Relaxed structures: Fm-3m Pb(100) on Fm-3m SnTe(100)

8 cells of Pb(100) on 5 of SnTe(100), with [010] along [01-3]; the film is strained by +1.0% and +1.0% in the plane and −1.7% along its normal. The learned potential PET-MAD placed the film on the substrate, for up to three pairs of terminations. DFT then relaxed up to 6 Å on each side of the interface, with the rest of the substrate held and the rest of the film rigid, and the same atoms of each slab alone.

The interface (Pb40Sn35Te35), relaxed in r2SCAN+rVV10:
110
Lattice="4.4811 8.9622 0 -8.9622 4.4811 0 0 0 44.8" pbc="T T F"
Te -2.251 2.232 6.536
Te -6.732 6.713 6.536
Te -2.25 6.714 6.536
Te 2.231 6.714 6.536
Te -2.251 11.195 6.536
Sn 0 0.02 6.64
Sn -4.481 4.501 6.64
Sn 0 4.501 6.64
Sn -4.481 8.982 6.64
Sn 0 8.982 6.64
Sn -2.249 2.244 9.558
Te -4.497 4.472 9.623
Te -0.016 4.472 9.623
Sn -6.73 6.725 9.558
Sn -2.249 6.725 9.558
Sn 2.232 6.725 9.558
Te -4.497 8.953 9.623
Te -0.016 8.953 9.623
Te 4.465 8.953 9.623
Sn -2.249 11.206 9.558
Sn 0 0 12.857
Te -2.24 2.24 12.857
Sn -4.481 4.481 12.857
Sn 0 4.481 12.857
Te -6.722 6.722 12.857
Te -2.24 6.722 12.857
Te 2.24 6.722 12.857
Sn -4.481 8.962 12.857
Sn 0 8.962 12.857
Te -2.24 11.203 12.857
Te 0 0 16.026
Sn -2.24 2.24 16.026
Te -4.481 4.481 16.026
Te 0 4.481 16.026
Sn -6.722 6.722 16.026
Sn -2.24 6.722 16.026
Sn 2.24 6.722 16.026
Te -4.481 8.962 16.026
Te 0 8.962 16.026
Sn -2.24 11.203 16.026
Sn 0 0 19.195
Te -2.24 2.24 19.195
Sn -4.481 4.481 19.195
Sn 0 4.481 19.195
Te -6.722 6.722 19.195
Te -2.24 6.722 19.195
Te 2.24 6.722 19.195
Sn -4.481 8.962 19.195
Sn 0 8.962 19.195
Te -2.24 11.203 19.195
Sn -2.238 11.202 22.332
Sn -2.235 2.24 22.408
Te -4.48 4.478 22.397
Te 0.002 4.477 22.376
Sn -6.719 6.724 22.403
Sn -2.237 6.72 22.412
Sn 2.242 6.721 22.407
Te -4.478 8.957 22.395
Te 0.003 8.959 22.394
Te -4.48 13.438 22.399
Te -2.24 11.193 25.408
Te -2.219 2.224 25.52
Sn -4.486 4.492 25.542
Sn 0 4.482 25.533
Te -6.71 6.735 25.516
Te -2.247 6.689 25.521
Te 2.217 6.722 25.516
Sn -4.472 8.956 25.547
Sn 0.01 8.97 25.543
Sn 4.475 8.958 25.546
Pb -3.449 3.488 28.618
Pb -7.847 5.567 28.61
Pb -4.444 6.812 28.581
Pb -1.037 8.027 28.623
Pb 2.287 9.044 28.581
Pb -5.468 10.123 28.614
Pb -2.215 11.285 28.583
Pb 0.025 4.553 28.76
Pb -1.092 2.28 30.902
Pb -2.247 5.668 30.907
Pb 1.143 6.824 30.903
Pb -6.664 7.915 30.898
Pb -5.582 4.584 30.992
Pb -3.323 8.998 30.985
Pb 0.058 10.165 30.98
Pb -4.49 12.387 30.997
Pb -3.328 3.443 33.475
Pb 0.033 4.564 33.475
Pb -7.809 5.684 33.475
Pb -4.448 6.804 33.475
Pb -1.087 7.924 33.475
Pb 2.273 9.045 33.475
Pb -5.568 10.165 33.475
Pb -2.208 11.285 33.475
Pb -1.088 2.319 35.993
Pb -5.569 4.56 35.993
Pb -2.208 5.68 35.993
Pb 1.153 6.8 35.993
Pb -6.689 7.921 35.993
Pb -3.328 9.041 35.993
Pb 0.032 10.161 35.993
Pb -4.449 12.402 35.993
Pb -3.326 3.442 38.323
Pb 0.035 4.563 38.323
Pb -7.807 5.683 38.323
Pb -4.446 6.803 38.323
Pb -1.086 7.923 38.323
Pb 2.275 9.044 38.323
Pb -5.567 10.164 38.323
Pb -2.206 11.284 38.323

The strained slab of Fm-3m Pb(100) alone (Pb40), relaxed in r2SCAN+rVV10:
40
Lattice="4.4811 8.9622 0 -8.9622 4.4811 0 0 0 23.04" pbc="T T F"
Pb -3.327 3.439 6.634
Pb 0.032 4.559 6.634
Pb -7.81 5.679 6.634
Pb -4.448 6.799 6.634
Pb -1.087 7.918 6.634
Pb 2.273 9.04 6.634
Pb -5.569 10.16 6.634
Pb -2.208 11.28 6.634
Pb -1.096 2.304 8.915
Pb -5.577 4.543 8.915
Pb -2.217 5.665 8.916
Pb 1.144 6.784 8.916
Pb -6.697 7.905 8.915
Pb -3.336 9.025 8.915
Pb 0.024 10.145 8.915
Pb -4.458 12.386 8.915
Pb -3.327 3.44 11.514
Pb 0.034 4.56 11.514
Pb -7.808 5.681 11.514
Pb -4.447 6.801 11.514
Pb -1.087 7.921 11.514
Pb 2.274 9.042 11.514
Pb -5.567 10.162 11.514
Pb -2.207 11.282 11.514
Pb -1.087 2.316 14.032
Pb -5.568 4.557 14.032
Pb -2.207 5.677 14.032
Pb 1.154 6.797 14.032
Pb -6.688 7.918 14.032
Pb -3.327 9.038 14.032
Pb 0.033 10.158 14.032
Pb -4.448 12.399 14.032
Pb -3.325 3.439 16.362
Pb 0.036 4.559 16.362
Pb -7.806 5.68 16.362
Pb -4.445 6.8 16.362
Pb -1.085 7.92 16.362
Pb 2.276 9.041 16.362
Pb -5.566 10.161 16.362
Pb -2.205 11.281 16.362
